Relaxed structures from a DFT study of interstitial H near the interface of Si4O5N2 on Si(001)

They can include metastable forms and reference structures, such as a clean host or a free molecule. Learned potentials proposed many of the starting structures, and made any amorphous part.

A periodic cell (H7N22O54Si154, charge -1), relaxed in r2SCAN:
237
Lattice="11.5491 0 0 0 11.5491 0 -0.5436 -0.5228 28.8671" pbc="T T T"
O 10.908 7.295 0.162
O 3.293 11.327 0.299
O 0.389 11.353 0.288
Si 10.295 11.419 0.5
Si 9.295 3.842 0.572
O 5.14 6.022 0.588
Si 4.565 7.534 0.647
Si 4.933 11.252 0.62
Si 2.193 3.559 0.656
Si 5.193 3.283 0.83
Si 9.465 7.449 1.01
Si 2.267 7.587 1.015
Si 1.841 11.353 1.109
Si 9.555 1.788 1.812
O 5.559 8.078 1.816
Si 5.461 5.237 2.039
Si 1.787 5.524 2.023
Si 9.546 9.583 1.962
Si 5.474 1.451 2.13
Si 1.834 1.823 2.227
Si 9.372 5.515 2.23
Si 5.52 9.666 2.28
Si 1.814 9.428 2.37
Si 7.569 1.716 3.257
Si 11.353 1.857 3.41
Si 7.379 5.604 3.415
Si 11.398 5.556 3.43
Si 7.601 9.658 3.382
Si 3.64 5.558 3.513
Si 11.338 9.455 3.511
Si 3.688 1.728 3.632
Si 3.68 9.557 3.738
Si 7.473 3.64 4.724
Si 7.476 7.619 4.692
Si 7.58 -0.067 4.82
Si 11.359 7.501 4.811
Si 11.362 11.446 4.783
Si 3.673 3.685 4.927
Si 11.381 3.697 4.858
Si 3.674 7.51 4.888
Si 3.639 11.444 5.043
Si 9.399 3.692 6.127
Si 9.392 7.537 6.099
Si 9.476 -0.108 6.197
Si 5.625 3.68 6.217
Si 1.718 7.495 6.217
Si 5.624 7.547 6.185
Si 5.653 11.426 6.221
Si 1.729 3.717 6.265
Si 1.669 11.432 6.252
Si 9.371 5.627 7.462
Si 1.708 9.466 7.527
Si 5.616 9.478 7.549
Si 9.445 9.469 7.507
Si 1.722 1.785 7.603
Si 5.622 1.769 7.591
Si 9.454 1.8 7.567
Si 5.625 5.626 7.57
Si 1.605 5.625 7.668
Si 3.675 1.757 8.92
Si 7.535 1.762 8.942
Si 3.646 5.632 8.888
Si 7.542 5.63 8.933
Si 3.647 9.492 8.869
Si 7.537 9.486 8.909
Si 11.366 9.493 8.904
Si 11.372 1.774 8.958
Si 11.073 5.635 9.114
H 9.698 5.647 10.04
Si 3.673 7.585 10.246
Si -0.178 -0.159 10.307
Si 3.661 -0.168 10.28
Si 7.53 -0.16 10.315
Si -0.144 3.648 10.329
Si 3.695 3.688 10.253
Si 7.542 3.687 10.27
Si -0.139 7.638 10.306
Si 7.551 7.577 10.272
Si 1.799 3.644 11.645
Si 9.453 3.633 11.622
Si 5.613 3.685 11.616
Si 9.479 7.612 11.628
Si 5.599 7.66 11.596
Si 1.765 -0.169 11.685
Si 5.569 -0.161 11.659
Si 9.458 -0.155 11.688
Si 1.777 7.577 11.662
Si 9.497 5.613 12.826
Si 5.552 5.696 12.84
Si 5.571 1.76 13.014
Si 1.764 5.589 12.957
Si 1.76 1.751 13.071
Si 9.442 1.758 13.063
Si 1.817 9.47 13.09
Si 5.623 9.521 13.107
Si 9.447 9.494 13.078
Si 7.534 5.772 14.035
Si -0.207 5.441 14.247
Si 3.705 5.673 14.302
Si -0.179 1.706 14.442
Si 7.483 1.719 14.388
Si 3.687 1.808 14.445
Si -0.148 9.424 14.398
Si 3.725 9.465 14.533
Si 7.561 9.63 14.518
Si 7.335 3.858 15.285
Si -0.117 7.367 15.526
Si 7.535 7.548 15.585
Si 3.62 3.809 15.747
Si -0.175 -0.237 15.815
Si 3.751 -0.102 15.829
Si -0.256 3.614 15.834
Si 3.742 7.473 15.87
Si 7.623 -0.016 16.066
Si 9.073 3.859 16.748
Si 5.631 4.446 16.801
Si 9.493 7.087 16.771
Si 5.787 6.798 16.943
Si 1.692 6.88 16.926
Si 1.758 0.173 17.03
H 1.743 1.671 17.058
Si 1.709 4.372 17.064
Si 5.59 -0.044 17.324
N 9.29 5.43 17.413
Si 9.686 -0.04 17.477
O 8.312 2.766 17.794
O 1.378 7.841 18.236
O 5.372 10.111 18.232
N 5.657 1.344 18.446
O 6.045 3.956 18.355
N 9.776 7.635 18.418
O 10.246 1.118 18.538
O 6.284 6.977 18.508
O 9.479 10.239 18.474
Si 6.908 2.603 18.614
O 1.987 3.714 18.557
Si 9.702 6.007 18.945
Si 1.849 -0.056 19.363
Si 9.389 8.935 19.424
O 11.132 5.44 19.464
N 3.563 -0.105 19.633
O 3.417 8.666 19.581
Si 4.431 9.938 19.567
Si 1.808 8.372 19.693
Si 4.545 1.319 19.802
Si 7.137 7.06 19.883
Si 10.871 1.323 20.038
N 1.049 1.487 19.959
Si 1.925 3.038 20.032
N 7.8 8.663 20.019
O 7.408 2.321 20.122
N 8.485 5.921 20.124
N 1.186 9.988 20.061
N 3.487 2.525 20.58
O 1.354 7.1 20.688
O 7.56 -0.304 20.815
Si 0.444 5.699 20.82
O 10.37 9.025 20.771
O 5.413 9.701 20.832
O 10.605 -0.004 20.917
O 10.15 2.503 20.896
H 6.146 6.832 20.936
O 1.325 4.293 20.981
Si 7.019 9.741 21.076
Si 7.051 1.184 21.243
Si -0.103 10.194 21.184
N 5.371 1.159 21.359
Si 9.011 5.644 21.729
N 10.746 5.867 22.032
H 2.901 0.524 22.097
Si 3.88 1.614 22.082
O 8.622 4.154 22.227
Si 9.256 2.672 22.263
O 8.004 1.648 22.464
O 8.097 6.691 22.562
O 7.324 9.27 22.611
O 0.538 10.376 22.675
Si 7.23 7.815 23.322
O 5.641 7.429 23.366
O 10.183 2.453 23.56
O 3.945 2.054 23.653
H 1.243 4.72 23.74
Si 10.955 6.162 23.72
O 10.796 7.748 24.07
Si 1.006 10.895 24.166
H 7.073 4.382 24.335
N 0.857 5.462 24.309
O 3.225 8.09 24.331
O 2.514 -0.063 24.372
O 9.643 5.535 24.463
O 0.055 0.561 24.633
Si 4.706 7.513 24.686
Si 3.58 1.045 24.92
Si 10.485 1.676 24.942
N 7.833 7.75 24.924
N 0.875 9.487 25.125
N 7.106 4.953 25.169
Si 8.381 6.087 25.323
Si 10.901 8.758 25.342
O 4.914 0.274 25.419
O 4.599 6.027 25.369
O 9.786 9.921 25.427
Si 2.194 8.504 25.538
O 9.203 0.927 25.592
N 5.375 8.621 25.818
O 10.994 2.793 25.98
Si 1.345 5.551 25.966
Si 7.055 8.834 26.037
N 7.268 10.556 26.02
O 3.026 1.954 26.137
Si 5.729 5.144 26.168
O 1.806 7.08 26.21
Si 8.895 11.022 26.24
O 2.475 4.472 26.391
O 2.957 9.387 26.643
Si 5.927 -0.08 26.656
O 10.876 7.918 26.718
N 5.094 3.673 26.792
N 8.866 6.159 26.946
Si 3.399 3.291 27.019
N 0.001 5.261 27.007
Si 4.448 9.102 27.171
O 6.485 1.3 27.3
Si -0.398 3.621 27.354
O 6.291 6.037 27.414
Si 10.455 6.515 27.428
O 7.449 8.384 27.553
O 9.221 11.019 27.829
Si 6.076 2.755 27.933
N 5.095 10.537 27.877
Si 7.622 6.798 27.955
O 0.727 2.835 28.193
O 4.359 7.877 28.202
O 9.889 3.602 28.327
O 7.434 3.448 28.467
H 1.207 7.305 28.524
N 3.188 2.989 28.73

A periodic cell (H7N22O54Si154, charge -1), relaxed in r2SCAN:
237
Lattice="11.5491 0 0 0 11.5491 0 -0.5436 -0.5228 28.8671" pbc="T T T"
O 10.91 7.296 0.162
O 0.393 11.341 0.291
O 3.298 11.296 0.309
Si 10.299 11.408 0.505
Si 9.297 3.839 0.575
O 5.136 6.021 0.581
Si 4.564 7.534 0.645
Si 4.939 11.244 0.626
Si 2.195 3.555 0.658
Si 5.195 3.282 0.832
Si 9.468 7.446 1.012
Si 2.268 7.586 1.016
Si 1.844 11.335 1.115
Si 9.559 1.781 1.811
O 5.56 8.072 1.814
Si 5.469 5.242 2.033
Si 1.787 5.524 2.023
Si 9.551 9.574 1.975
Si 5.477 1.448 2.129
Si 1.84 1.811 2.223
Si 9.374 5.512 2.232
Si 5.542 9.658 2.285
Si 1.807 9.415 2.384
Si 7.574 1.702 3.256
Si 11.36 1.839 3.405
Si 7.38 5.616 3.412
Si 11.401 5.563 3.432
Si 7.613 9.632 3.404
Si 3.646 5.559 3.505
Si 11.334 9.432 3.534
Si 3.693 1.723 3.631
Si 3.689 9.563 3.729
Si 7.483 3.641 4.697
Si 7.532 7.597 4.735
Si 7.591 -0.079 4.823
Si 11.378 3.691 4.834
Si 11.311 7.482 4.848
Si 11.353 11.433 4.788
Si 3.693 3.687 4.92
Si 3.695 7.516 4.87
Si 3.642 11.443 5.048
Si 9.401 3.653 6.092
Si 1.735 3.688 6.239
Si 5.647 3.675 6.212
Si 9.391 7.387 6.231
Si 1.726 7.536 6.177
Si 5.641 7.558 6.175
Si 5.659 11.426 6.22
Si 9.477 11.419 6.215
Si 1.666 -0.114 6.251
Si 5.642 5.638 7.55
Si 9.443 9.424 7.485
Si 1.705 9.474 7.534
Si 1.723 1.781 7.613
Si 5.629 1.768 7.593
Si 9.455 1.799 7.56
Si 1.758 5.643 7.581
Si 5.62 9.48 7.551
Si 9.426 5.338 7.739
H 9.475 3.959 8.691
Si 3.681 1.762 8.919
Si 7.541 1.779 8.939
Si 3.704 5.632 8.914
Si 3.648 9.499 8.869
Si 7.548 9.501 8.902
Si 11.347 9.498 8.896
Si 11.361 1.795 8.953
Si -0.137 5.668 8.964
Si 7.481 5.659 8.986
Si 3.66 -0.162 10.282
Si -0.171 -0.148 10.302
Si 7.523 -0.144 10.308
Si -0.171 3.713 10.286
Si 3.685 3.68 10.27
Si 7.515 3.697 10.277
Si -0.151 7.619 10.284
Si 3.665 7.6 10.255
Si 7.52 7.612 10.287
Si 1.768 3.654 11.64
Si 5.598 3.682 11.638
Si 9.438 3.657 11.604
Si 9.467 7.615 11.623
Si 5.581 7.673 11.621
Si 1.763 -0.165 11.687
Si 5.567 -0.153 11.662
Si 9.457 -0.142 11.675
Si 1.759 7.573 11.668
Si 9.482 5.62 12.839
Si 5.535 5.699 12.85
Si 5.556 1.762 13.025
Si 9.445 1.776 13.05
Si 1.761 5.588 12.963
Si 1.754 1.758 13.067
Si 1.813 9.474 13.089
Si 5.612 9.536 13.119
Si 9.451 9.505 13.069
Si 7.517 5.782 14.041
Si -0.212 5.447 14.247
Si 3.695 5.683 14.315
Si -0.183 1.715 14.439
Si 7.482 1.732 14.38
Si -0.151 9.428 14.398
Si 3.674 1.812 14.451
Si 3.715 9.472 14.541
Si 7.56 9.633 14.514
Si 7.329 3.866 15.288
Si -0.124 7.371 15.529
Si 7.529 7.556 15.592
Si -0.186 -0.23 15.813
Si 3.735 -0.095 15.835
Si -0.263 3.62 15.834
Si 3.612 3.814 15.754
Si 3.733 7.482 15.881
Si 7.622 -0.007 16.059
Si 9.068 3.864 16.749
Si 5.624 4.451 16.804
Si 9.487 7.091 16.775
Si 5.78 6.804 16.949
Si 1.683 6.886 16.932
Si 1.743 0.18 17.034
H 1.726 1.678 17.059
Si 1.702 4.378 17.068
Si 5.583 -0.039 17.32
N 9.286 5.434 17.416
Si 9.679 -0.035 17.479
O 8.307 2.769 17.792
O 1.365 7.847 18.24
O 5.369 10.115 18.229
N 5.653 1.348 18.442
O 6.042 3.96 18.357
N 9.771 7.638 18.421
O 10.24 1.121 18.54
O 6.28 6.978 18.513
O 9.471 10.242 18.473
Si 6.903 2.606 18.614
O 1.977 3.717 18.56
Si 9.699 6.01 18.948
Si 1.841 -0.052 19.366
Si 9.383 8.939 19.427
O 11.13 5.444 19.465
N 3.558 -0.102 19.628
O 3.412 8.67 19.576
Si 4.426 9.942 19.564
Si 1.802 8.376 19.695
Si 4.539 1.323 19.8
Si 7.134 7.061 19.888
Si 10.865 1.325 20.041
N 1.043 1.49 19.963
Si 1.92 3.041 20.036
N 7.796 8.665 20.022
O 7.404 2.322 20.12
N 8.483 5.923 20.127
N 1.182 9.992 20.065
N 3.482 2.528 20.58
O 1.353 7.103 20.69
O 7.555 -0.302 20.816
Si 0.441 5.702 20.823
O 10.366 9.028 20.772
O 5.407 9.704 20.828
O 10.599 -0.002 20.918
O 10.144 2.505 20.9
H 6.143 6.832 20.94
O 1.322 4.296 20.984
Si 7.013 9.743 21.078
Si 7.046 1.186 21.242
Si -0.108 10.197 21.188
N 5.366 1.16 21.356
Si 9.01 5.646 21.733
N 10.744 5.869 22.034
H 2.897 0.526 22.096
Si 3.877 1.615 22.081
O 8.619 4.157 22.231
Si 9.251 2.674 22.268
O 7.997 1.651 22.465
O 8.095 6.695 22.562
O 7.317 9.272 22.612
O 0.533 10.38 22.677
Si 7.227 7.816 23.325
O 5.639 7.428 23.367
O 10.176 2.45 23.565
O 3.944 2.053 23.652
H 1.245 4.724 23.74
Si 10.955 6.163 23.723
O 10.795 7.75 24.068
Si 1.005 10.896 24.169
H 7.074 4.381 24.338
N 0.857 5.464 24.311
O 3.224 8.089 24.331
O 2.513 -0.062 24.372
O 9.642 5.537 24.463
O 0.055 0.562 24.636
Si 4.705 7.512 24.689
Si 3.58 1.044 24.922
Si 10.483 1.676 24.948
N 7.832 7.75 24.925
N 0.875 9.486 25.124
N 7.106 4.953 25.17
Si 8.38 6.087 25.325
Si 10.901 8.759 25.342
O 4.914 0.274 25.419
O 4.599 6.027 25.371
O 9.786 9.922 25.426
Si 2.194 8.504 25.539
O 9.204 0.926 25.602
N 5.374 8.622 25.819
O 10.994 2.796 25.98
Si 1.346 5.551 25.968
Si 7.054 8.833 26.04
N 7.269 10.555 26.022
O 3.027 1.955 26.137
Si 5.73 5.144 26.17
O 1.808 7.08 26.212
Si 8.896 11.019 26.245
O 2.477 4.473 26.392
O 2.957 9.39 26.641
Si 5.928 -0.08 26.658
O 10.877 7.916 26.716
N 5.095 3.672 26.793
N 8.866 6.159 26.948
Si 3.401 3.29 27.022
N 0.002 5.26 27.009
Si 4.447 9.104 27.171
O 6.486 1.3 27.299
Si -0.396 3.621 27.356
O 6.292 6.038 27.415
Si 10.456 6.515 27.43
O 7.449 8.383 27.555
O 9.224 11.006 27.834
Si 6.077 2.754 27.934
N 5.096 10.537 27.878
Si 7.623 6.797 27.958
O 0.729 2.834 28.193
O 4.357 7.88 28.202
O 9.892 3.601 28.329
O 7.437 3.445 28.468
H 1.206 7.307 28.527
N 3.19 2.987 28.731

A periodic cell (H7N22O54Si154, charge -1), relaxed in r2SCAN:
237
Lattice="11.5491 0 0 0 11.5491 0 -0.5436 -0.5228 28.8671" pbc="T T T"
O 10.915 7.295 0.162
O 3.306 11.324 0.303
O 0.4 11.352 0.291
Si 10.305 11.417 0.503
Si 9.302 3.841 0.572
O 5.151 6.023 0.589
Si 4.574 7.534 0.65
Si 4.945 11.253 0.625
Si 2.2 3.559 0.658
Si 5.199 3.283 0.831
Si 9.473 7.448 1.011
Si 2.276 7.584 1.017
Si 1.853 11.352 1.111
Si 9.564 1.787 1.813
O 5.567 8.078 1.82
Si 5.474 5.237 2.04
Si 1.8 5.523 2.028
Si 9.556 9.581 1.966
Si 5.485 1.453 2.134
Si 1.847 1.823 2.227
Si 9.38 5.514 2.231
Si 5.536 9.665 2.284
Si 1.827 9.427 2.372
Si 7.58 1.719 3.264
Si 11.365 1.852 3.406
Si 7.391 5.603 3.42
Si 11.409 5.556 3.43
Si 7.614 9.652 3.391
Si 3.656 5.558 3.515
Si 11.352 9.457 3.509
Si 3.7 1.729 3.635
Si 3.694 9.558 3.739
Si 7.484 3.643 4.735
Si 7.487 7.613 4.704
Si 7.581 -0.067 4.821
Si 11.371 7.504 4.806
Si 11.363 11.445 4.786
Si 3.716 3.687 4.93
Si 11.393 3.692 4.853
Si 3.716 7.51 4.888
Si 3.64 11.444 5.045
Si 9.419 3.689 6.129
Si 9.412 7.536 6.104
Si 9.475 -0.109 6.198
Si 1.757 3.691 6.242
Si 5.654 3.708 6.247
Si 1.746 7.522 6.193
Si 5.651 7.519 6.215
Si 5.652 11.426 6.221
Si 1.669 11.432 6.255
Si 9.453 5.624 7.465
Si 1.707 9.47 7.535
Si 5.614 9.476 7.543
Si 9.438 9.469 7.509
Si 1.722 1.782 7.612
Si 5.622 1.772 7.585
Si 9.449 1.798 7.57
Si 1.758 5.626 7.603
Si 5.787 5.627 7.648
Si 3.679 1.757 8.922
Si 7.524 1.751 8.944
Si 3.746 5.633 8.891
Si 11.334 5.631 8.92
Si 3.648 9.491 8.871
Si 7.524 9.5 8.91
Si 11.354 9.481 8.905
Si 11.362 1.783 8.96
Si 7.81 5.632 9.128
H 9.207 5.647 10.063
Si 3.648 7.585 10.248
Si -0.183 -0.161 10.309
Si 3.657 -0.168 10.282
Si 7.526 -0.16 10.319
Si 7.496 3.634 10.305
Si -0.193 3.701 10.292
Si 3.673 3.689 10.255
Si -0.193 7.581 10.269
Si 7.5 7.635 10.31
Si 9.422 3.637 11.622
Si 1.758 3.658 11.626
Si 5.573 3.673 11.636
Si 1.732 7.562 11.643
Si 9.445 7.612 11.629
Si 5.555 7.677 11.617
Si 1.758 -0.169 11.685
Si 5.562 -0.16 11.663
Si 9.454 -0.155 11.69
Si 9.468 5.614 12.829
Si 5.531 5.697 12.843
Si 5.552 1.754 13.027
Si 1.743 5.588 12.956
Si 1.74 1.759 13.059
Si 9.445 1.76 13.063
Si 1.796 9.462 13.078
Si 5.602 9.529 13.123
Si 9.449 9.494 13.08
Si 7.511 5.774 14.042
Si -0.229 5.441 14.244
Si 3.685 5.673 14.304
Si -0.187 1.704 14.447
Si 7.477 1.721 14.384
Si 3.664 1.808 14.446
Si -0.156 9.426 14.405
Si 3.701 9.465 14.536
Si 7.553 9.628 14.517
Si 7.32 3.857 15.288
Si -0.13 7.366 15.527
Si 7.521 7.55 15.59
Si 3.603 3.81 15.749
Si -0.185 -0.237 15.821
Si 3.724 -0.1 15.831
Si -0.27 3.615 15.833
Si 3.725 7.473 15.873
Si 7.613 -0.015 16.063
Si 9.061 3.859 16.748
Si 5.616 4.444 16.802
Si 9.481 7.086 16.773
Si 5.773 6.798 16.947
Si 1.677 6.879 16.929
Si 1.741 0.177 17.04
H 1.723 1.675 17.069
Si 1.694 4.372 17.067
Si 5.576 -0.043 17.318
N 9.28 5.429 17.415
Si 9.674 -0.04 17.48
O 8.3 2.765 17.793
O 1.364 7.842 18.238
O 5.358 10.111 18.227
N 5.646 1.342 18.444
O 6.031 3.954 18.356
N 9.767 7.633 18.42
O 10.235 1.117 18.543
O 6.272 6.973 18.512
O 9.469 10.237 18.476
Si 6.896 2.602 18.613
O 1.973 3.713 18.56
Si 9.694 6.005 18.947
Si 1.839 -0.057 19.369
Si 9.38 8.934 19.426
O 11.124 5.438 19.465
N 3.554 -0.107 19.636
O 3.408 8.665 19.579
Si 4.422 9.937 19.566
Si 1.798 8.371 19.694
Si 4.535 1.318 19.802
Si 7.129 7.058 19.886
Si 10.861 1.321 20.042
N 1.039 1.486 19.966
Si 1.916 3.037 20.035
N 7.792 8.661 20.021
O 7.397 2.32 20.12
N 8.478 5.92 20.127
N 1.177 9.987 20.065
N 3.478 2.525 20.58
O 1.349 7.098 20.688
O 7.552 -0.304 20.815
Si 0.437 5.698 20.82
O 10.362 9.024 20.774
O 5.405 9.7 20.829
O 10.596 -0.006 20.922
O 10.141 2.502 20.9
H 6.14 6.829 20.941
O 1.318 4.293 20.984
Si 7.011 9.74 21.076
Si 7.043 1.183 21.243
Si -0.112 10.192 21.188
N 5.363 1.157 21.358
Si 9.007 5.644 21.732
N 10.742 5.867 22.033
H 2.892 0.526 22.1
Si 3.873 1.614 22.082
O 8.617 4.155 22.232
Si 9.248 2.672 22.267
O 7.995 1.649 22.465
O 8.096 6.692 22.564
O 7.318 9.271 22.611
O 0.533 10.374 22.678
Si 7.229 7.817 23.324
O 5.641 7.428 23.37
O 10.175 2.451 23.564
O 3.943 2.053 23.653
H 1.255 4.733 23.733
Si 10.956 6.163 23.72
O 10.798 7.75 24.068
Si 1.007 10.895 24.167
H 7.074 4.386 24.336
N 0.858 5.464 24.309
O 3.227 8.093 24.334
O 2.515 -0.064 24.375
O 9.645 5.537 24.465
O 0.056 0.562 24.632
Si 4.707 7.515 24.69
Si 3.582 1.044 24.922
Si 10.487 1.676 24.945
N 7.835 7.752 24.925
N 0.877 9.487 25.127
N 7.109 4.955 25.17
Si 8.383 6.089 25.325
Si 10.904 8.758 25.342
O 4.917 0.274 25.42
O 4.6 6.029 25.374
O 9.789 9.922 25.427
Si 2.197 8.505 25.542
O 9.207 0.928 25.6
N 5.377 8.623 25.821
O 11.001 2.793 25.979
Si 1.349 5.551 25.965
Si 7.058 8.835 26.04
N 7.273 10.557 26.022
O 3.03 1.954 26.139
Si 5.732 5.146 26.17
O 1.811 7.08 26.213
Si 8.9 11.021 26.244
O 2.479 4.472 26.39
O 2.96 9.388 26.648
Si 5.932 -0.078 26.656
O 10.879 7.917 26.717
N 5.098 3.674 26.794
N 8.869 6.16 26.948
Si 3.404 3.291 27.02
N 0.004 5.26 27.006
Si 4.452 9.105 27.174
O 6.49 1.302 27.299
Si -0.392 3.621 27.354
O 6.295 6.039 27.416
Si 10.459 6.514 27.428
O 7.453 8.385 27.556
O 9.229 11.013 27.833
Si 6.081 2.756 27.933
N 5.102 10.539 27.879
Si 7.626 6.799 27.957
O 0.732 2.837 28.195
O 4.365 7.881 28.208
O 9.893 3.6 28.324
O 7.439 3.448 28.469
H 1.215 7.299 28.526
N 3.194 2.991 28.731

A periodic cell (H7N22O54Si154, charge -1), relaxed in r2SCAN:
237
Lattice="11.5491 0 0 0 11.5491 0 -0.5436 -0.5228 28.8671" pbc="T T T"
O 10.898 7.295 0.163
O 0.383 11.347 0.261
O 3.266 11.331 0.271
Si 10.291 11.421 0.487
Si 9.284 3.84 0.566
O 5.128 6.023 0.581
Si 4.55 7.533 0.637
Si 4.903 11.255 0.601
Si 2.184 3.559 0.654
Si 5.182 3.281 0.826
Si 9.452 7.452 1.006
Si 2.254 7.587 1.009
Si 1.824 11.353 1.094
Si 9.543 1.78 1.795
O 5.536 8.085 1.809
Si 9.53 9.592 1.944
Si 5.455 5.237 2.029
Si 1.776 5.525 2.019
Si 5.455 1.439 2.111
Si 1.817 1.823 2.22
Si 9.355 5.515 2.222
Si 5.5 9.678 2.256
Si 1.8 9.43 2.363
Si 7.549 1.706 3.214
Si 7.579 9.68 3.342
Si 11.334 1.858 3.401
Si 7.365 5.609 3.408
Si 11.382 5.559 3.421
Si 3.632 5.558 3.503
Si 11.319 9.46 3.5
Si 3.677 1.721 3.619
Si 3.669 9.567 3.727
Si 7.444 3.626 4.69
Si 7.448 7.646 4.651
Si 7.569 -0.059 4.8
Si 11.334 7.5 4.802
Si 11.351 11.449 4.78
Si 3.676 3.682 4.912
Si 11.358 3.704 4.854
Si 3.672 7.516 4.874
Si 3.631 11.445 5.045
Si 9.349 3.655 6.087
Si 9.34 7.587 6.054
Si 9.462 -0.104 6.186
Si 1.721 3.682 6.237
Si 5.629 3.676 6.21
Si 1.709 7.536 6.191
Si 5.624 7.557 6.175
Si 5.649 11.427 6.213
Si 1.659 11.433 6.253
Si 9.048 5.637 7.253
Si 5.637 5.625 7.542
Si 1.71 9.475 7.541
Si 5.611 9.483 7.544
Si 9.438 9.478 7.504
Si 1.72 1.781 7.614
Si 5.617 1.769 7.586
Si 9.447 1.799 7.564
Si 1.798 5.627 7.577
H 10.416 5.64 8.188
Si 3.68 1.753 8.926
Si 7.532 1.759 8.937
Si 3.71 5.638 8.923
Si 3.653 9.494 8.88
Si 7.537 9.492 8.905
Si 11.357 9.484 8.906
Si 11.363 1.781 8.959
Si 7.485 5.632 8.957
Si 0.15 5.623 9.21
Si -0.165 -0.16 10.319
Si 3.667 -0.168 10.291
Si 7.532 -0.158 10.321
Si 3.699 3.678 10.267
Si 7.543 3.678 10.274
Si -0.117 7.638 10.345
Si 3.672 7.595 10.265
Si 7.553 7.588 10.28
Si -0.114 3.638 10.378
Si 9.452 3.642 11.63
Si 5.618 3.684 11.629
Si 9.478 7.611 11.635
Si 5.603 7.663 11.611
Si 1.777 -0.172 11.701
Si 5.575 -0.158 11.668
Si 9.466 -0.155 11.688
Si 1.821 3.629 11.688
Si 1.794 7.584 11.698
Si 9.5 5.616 12.848
Si 5.555 5.696 12.851
Si 5.583 1.759 13.026
Si 1.778 5.587 12.974
Si 1.79 1.734 13.107
Si 9.463 1.758 13.071
Si 1.84 9.48 13.12
Si 5.636 9.526 13.12
Si 9.469 9.496 13.087
Si 7.534 5.772 14.049
Si -0.193 5.44 14.261
Si 3.715 5.674 14.323
Si 7.498 1.724 14.395
Si -0.13 9.426 14.415
Si -0.161 1.706 14.459
Si 3.713 1.801 14.474
Si 7.576 9.626 14.527
Si 3.744 9.471 14.556
Si 7.343 3.858 15.299
Si -0.109 7.367 15.539
Si 7.543 7.547 15.596
Si -0.166 -0.238 15.828
Si -0.246 3.616 15.846
Si 3.632 3.808 15.763
Si 3.773 -0.103 15.852
Si 3.752 7.476 15.884
Si 7.64 -0.017 16.069
Si 9.084 3.859 16.759
Si 5.64 4.446 16.816
Si 9.5 7.088 16.779
Si 1.7 6.881 16.937
Si 1.769 0.174 17.04
Si 5.794 6.797 16.953
H 1.754 1.673 17.069
Si 1.719 4.376 17.073
Si 5.608 -0.047 17.338
N 9.299 5.432 17.421
Si 9.696 -0.038 17.485
O 8.323 2.767 17.805
O 1.384 7.843 18.245
O 5.392 10.11 18.251
O 6.057 3.956 18.369
N 9.78 7.637 18.426
O 10.256 1.121 18.544
N 5.672 1.343 18.457
O 6.292 6.981 18.516
O 9.482 10.243 18.483
Si 6.919 2.603 18.627
O 1.992 3.716 18.566
Si 9.709 6.009 18.953
Si 1.857 -0.054 19.372
Si 9.392 8.938 19.432
O 11.139 5.442 19.47
N 3.573 -0.105 19.639
O 3.424 8.667 19.588
Si 4.44 9.938 19.578
Si 1.814 8.374 19.701
Si 4.554 1.32 19.81
Si 7.143 7.061 19.892
Si 10.879 1.325 20.044
N 1.056 1.488 19.969
Si 1.932 3.04 20.041
N 7.805 8.664 20.029
O 7.418 2.322 20.134
N 8.49 5.921 20.128
N 1.192 9.99 20.069
N 3.494 2.526 20.585
O 1.36 7.101 20.696
O 7.564 -0.304 20.824
Si 0.449 5.7 20.828
O 10.375 9.027 20.777
O 5.416 9.7 20.847
O 10.608 -0.002 20.921
O 10.156 2.506 20.9
H 6.15 6.83 20.942
O 1.331 4.294 20.989
Si 7.023 9.741 21.085
Si -0.1 10.196 21.189
Si 7.057 1.183 21.253
N 5.378 1.161 21.368
Si 9.013 5.642 21.733
N 10.747 5.865 22.035
H 2.909 0.522 22.1
Si 3.884 1.615 22.087
O 8.623 4.153 22.23
Si 9.261 2.673 22.266
O 8.012 1.646 22.474
O 8.097 6.689 22.564
O 7.328 9.269 22.62
O 0.537 10.379 22.68
Si 7.228 7.811 23.323
O 5.639 7.426 23.362
O 10.192 2.456 23.56
O 3.939 2.06 23.656
H 1.231 4.71 23.746
Si 10.952 6.16 23.723
O 10.793 7.746 24.072
Si 1.002 10.896 24.171
H 7.07 4.376 24.335
N 0.853 5.46 24.31
O 3.218 8.084 24.325
O 2.509 -0.062 24.372
O 9.64 5.533 24.464
O 0.052 0.56 24.642
Si 4.7 7.509 24.68
Si 3.574 1.046 24.92
Si 10.481 1.676 24.943
N 7.829 7.745 24.925
N 0.868 9.486 25.125
N 7.102 4.949 25.167
Si 8.376 6.083 25.323
Si 10.895 8.758 25.342
O 4.909 0.276 25.412
O 4.593 6.023 25.362
O 9.779 9.921 25.42
Si 2.188 8.501 25.533
O 9.193 0.927 25.581
N 5.369 8.618 25.81
O 10.982 2.795 25.982
Si 1.339 5.55 25.966
Si 7.048 8.831 26.033
N 7.26 10.554 26.013
O 3.018 1.952 26.138
Si 5.723 5.141 26.164
O 1.798 7.08 26.209
Si 8.887 11.022 26.23
O 2.468 4.472 26.389
O 2.952 9.386 26.634
Si 5.92 -0.081 26.65
O 10.866 7.92 26.719
N 5.086 3.671 26.788
N 8.858 6.157 26.947
Si 3.392 3.29 27.017
N -0.006 5.262 27.008
Si 4.441 9.098 27.162
O 6.477 1.297 27.296
Si -0.406 3.623 27.354
O 6.282 6.036 27.409
Si 10.447 6.516 27.429
O 7.439 8.383 27.55
O 9.211 11.023 27.82
Si 6.067 2.751 27.928
N 5.083 10.536 27.868
Si 7.613 6.797 27.951
O 0.717 2.836 28.191
O 4.348 7.873 28.191
O 9.881 3.607 28.328
O 7.426 3.446 28.457
H 1.19 7.309 28.52
N 3.178 2.992 28.726
